Relaxed structures from a DFT study of these cases:
- tetrakis(ethylmethylamido)hafnium adsorbed on a full inhibitor layer of trimethoxy(propyl)silane (bound by Si(nPr)(OMe)3 + H* → SiC5H13O2* + CH4O; 2.8 per nm²) on amorphous SiO2 with 4.1 OH per nm²
- the reaction O-[C5H13O2Si]* + Hf(NEtMe)4 → O-Hf(NEtMe)3* + [C5H13O2Si]NEtMe (Hf(NEtMe)4 = tetrakis(ethylmethylamido)hafnium) at a full inhibitor layer of trimethoxy(propyl)silane (bound by Si(nPr)(OMe)3 + H* → SiC5H13O2* + CH4O; 2.8 per nm²) on amorphous SiO2 with 4.1 OH per nm²
- the reaction O-H* + Hf(NEtMe)4 → O-Hf(NEtMe)3* + HNEtMe (Hf(NEtMe)4 = tetrakis(ethylmethylamido)hafnium) at a full inhibitor layer of trimethoxy(propyl)silane (bound by Si(nPr)(OMe)3 + H* → SiC5H13O2* + CH4O; 2.8 per nm²) on amorphous SiO2 with 4.1 OH per nm²
- tetrakis(ethylmethylamido)hafnium adsorbed on a full inhibitor layer of trimethoxy(propyl)silane (bound by Si(nPr)(OMe)3 + H* → SiC5H13O2* + CH4O; 2.8 per nm²), less one molecule per cell, on amorphous SiO2 with 4.1 OH per nm²
- the reaction O-H* + Hf(NEtMe)4 → O-Hf(NEtMe)3* + HNEtMe (Hf(NEtMe)4 = tetrakis(ethylmethylamido)hafnium) at a full inhibitor layer of trimethoxy(propyl)silane (bound by Si(nPr)(OMe)3 + H* → SiC5H13O2* + CH4O; 2.8 per nm²), less one molecule per cell, on amorphous SiO2 with 4.1 OH per nm²
- the reaction O-[C5H13O2Si]* + Hf(NEtMe)4 → O-Hf(NEtMe)3* + [C5H13O2Si]NEtMe (Hf(NEtMe)4 = tetrakis(ethylmethylamido)hafnium) at a full inhibitor layer of trimethoxy(propyl)silane (bound by Si(nPr)(OMe)3 + H* → SiC5H13O2* + CH4O; 2.8 per nm²), less one molecule per cell, on amorphous SiO2 with 4.1 OH per nm²

They can include metastable forms and reference structures, such as a clean host or a free molecule. Learned potentials proposed many of the starting structures, and made any amorphous part.

A slab (C19H59HfN3O64Si31), relaxed in r2SCAN+rVV10 with the first 34 atoms held:
177
Lattice="12.0481 0 0 -0.1842 12.0409 0 0 0 35" pbc="T T F"
H 6.495 8.504 6
H 1.397 2.37 6.221
H 5.891 4.253 6.189
H 11.44 11.547 6.236
O 0.269 11.591 6.618
O 0.771 2.226 6.933
O 8.161 3.645 7.092
H 10.633 4.226 7.212
Si 6.606 3.958 7.436
Si 6.571 8.685 7.449
Si 0.771 0.764 7.654
O 7.192 10.182 7.743
H 2.94 4.14 7.884
Si 9.444 3.98 8.027
O 5.941 2.668 8.147
O 7.549 7.546 8.092
O 5.076 8.57 8.086
O 2.237 0.405 8.21
O 6.488 5.182 8.481
O 9.145 0.083 8.704
O 11.695 0.874 8.784
O 9.067 5.368 8.81
O 3.884 10.753 8.875
O 9.703 2.679 8.951
Si 7.654 6.183 8.968
Si 7.948 10.878 9.001
Si 3.326 0.06 9.346
Si 10.2 1.178 9.301
Si 4.285 9.267 9.312
O 8.806 9.659 9.647
O 2.968 8.441 9.835
O 6.863 11.426 10.101
O 5.329 9.28 10.562
O 2.308 11.819 10.685
Si 3.017 4.303 9.326
O 3.033 5.897 9.471
O 4.474 1.16 9.662
Si 5.361 2.513 9.658
O 4.376 3.737 9.993
O 1.791 3.607 10.127
O 7.335 6.448 10.533
Si 2.85 7.026 10.581
O 6.56 2.635 10.753
O 10.341 1.09 10.901
Si 9.197 9.482 11.217
O 1.402 6.785 11.274
O 10.666 10.055 11.484
O 11.747 3.265 11.563
O 4.124 7.047 11.6
Si 1.32 3.329 11.653
O 9.028 7.969 11.732
Si 7.108 11.478 11.719
O 9.058 3.167 11.833
Si 10.482 2.335 11.922
Si 4.978 8.406 11.921
O 7.954 0.864 12.019
Si 7.591 2.427 11.98
Si 7.69 7.082 11.978
Si 1.983 0.314 12.115
O 8.164 10.344 12.102
O 1.994 1.946 12.197
O 0.278 11.898 12.311
O 6.413 7.955 12.518
O 1.747 4.583 12.618
Si 1.181 6.117 12.746
Si 11.406 10.667 12.783
O 5.905 11.311 12.793
O 4.008 9.286 12.869
O 8.022 5.981 13.095
O 2.697 11.629 13.246
O 0.292 9.444 13.273
O 10.731 1.829 13.421
O 7.016 2.799 13.442
O 11.737 6.064 13.37
H 9.301 3.808 13.599
O 1.932 7.21 13.707
Si 3.33 10.305 13.936
O 10.359 11.287 13.873
Si 1.119 8.513 14.308
Si 5.902 11.363 14.442
Si 10.208 0.731 14.492
O 9.254 4.134 14.507
Si 8.623 5.625 14.564
H 0.78 3.203 14.735
O 8.656 1.062 14.762
Si 7.298 1.968 14.842
O 6.138 0.841 14.945
H 5.1 7.89 14.854
O 2.275 9.494 14.868
O 4.469 10.808 14.939
Si 11.401 6.42 14.963
O 9.796 6.651 15.001
O 7.02 10.414 15.118
H 1.939 1.905 15.166
O 0.022 7.888 15.302
C 1.476 2.84 15.489
H 9.581 9.054 15.482
H 2.257 3.583 15.658
O 7.483 5.614 15.714
O 10.981 0.909 15.878
C 5.202 7.804 15.936
O -0.054 5.331 15.953
O 7.137 2.879 16.142
H 7.252 3.842 16.103
H 7.228 6.492 16.074
H 4.962 6.785 16.233
O 6.556 8.077 16.331
H 4.503 8.49 16.42
C 9.746 9.331 16.522
Si 7.037 9.648 16.58
H 10.404 10.202 16.552
O 1.015 12.016 16.588
O 0.764 2.648 16.736
H 4.687 4.608 16.841
H 3.212 0.417 16.854
H 2.148 7.368 16.854
Si 0.109 1.131 16.963
H 10.23 8.502 17.04
H 2.542 10.775 17.132
O 8.526 9.641 17.189
C 2.247 11.815 17.271
H 1.196 8.749 17.416
H 4.958 10.67 17.382
C 1.714 7.836 17.744
Hf 0.628 4.978 17.849
C 5.932 10.448 17.83
C 4.905 4.683 17.91
H 9.901 5.39 17.891
H 9.155 3.018 18.006
H 5.737 5.38 18.043
H 9.657 0.018 18.071
H 6.367 11.421 18.09
H 5.248 3.702 18.239
H 3.339 2.398 18.261
H 2.156 12.018 18.343
H 3.459 6.193 18.406
N 0.809 6.93 18.419
H 2.559 8.148 18.379
N 2.489 4.352 18.483
H 7.891 4.104 18.576
H 10.716 10.967 18.623
C 11.484 1.009 18.675
C 3.68 5.163 18.687
C 8.891 3.726 18.794
H 5.335 8.624 18.832
C 10.253 11.938 18.827
H 11.048 1.979 18.93
C 2.713 2.992 18.94
C 9.894 4.871 18.861
H 1.769 2.459 19.064
C 5.738 9.607 19.099
N 11.26 4.465 19.183
H 0.25 0.85 19.392
H -0.075 8.566 19.387
H 9.551 5.615 19.598
C 0.247 7.537 19.617
H 6.71 9.415 19.564
H 8.841 3.188 19.744
H 3.815 10.427 19.666
H 3.933 5.185 19.761
H 3.211 2.996 19.923
H 11.396 6.987 19.905
C 4.808 10.279 20.101
C 9.615 11.913 20.209
H 8.873 11.115 20.281
H 9.297 0.819 20.424
H 5.191 11.261 20.389
C 11.437 4.042 20.557
H 2.121 8.121 20.571
H 10.866 3.138 20.805
H 0.443 3.829 20.751
C 1.213 7.558 20.8
H 4.69 9.683 21.008
H 10.364 11.752 20.988
H 1.507 6.539 21.061
H 11.12 4.831 21.255
H 0.749 8.02 21.675

A molecule (C8H21NO2Si), relaxed in r2SCAN+rVV10:
33
C8H21NO2Si
Si 0.291 0.526 -0.427
C 1.753 -0.565 2.503
C 1.525 -1.448 1.283
C 1.652 -0.691 -0.047
H 1.658 -1.136 3.428
H 2.753 -0.126 2.481
H 1.043 0.263 2.538
H 2.242 -2.274 1.302
H 0.533 -1.909 1.343
H 2.625 -0.187 -0.094
H 1.649 -1.412 -0.875
C -0.2 3.028 0.37
O 0.595 1.856 0.487
H 0.224 3.791 1.023
H -1.235 2.838 0.672
H -0.205 3.402 -0.658
C 1.506 1.202 -2.713
O 0.305 0.884 -2.032
H 2.173 0.336 -2.773
H 1.251 1.514 -3.726
H 2.043 2.021 -2.221
C -2.019 -2.285 -0.893
C -2.078 -0.773 -1.096
N -1.303 -0.009 -0.128
C -1.866 0.019 1.208
H -2.393 -2.576 0.09
H -2.624 -2.797 -1.643
H -0.991 -2.643 -0.983
H -3.124 -0.439 -1.044
H -1.718 -0.522 -2.094
H -1.272 0.668 1.853
H -2.89 0.414 1.184
H -1.904 -0.969 1.684
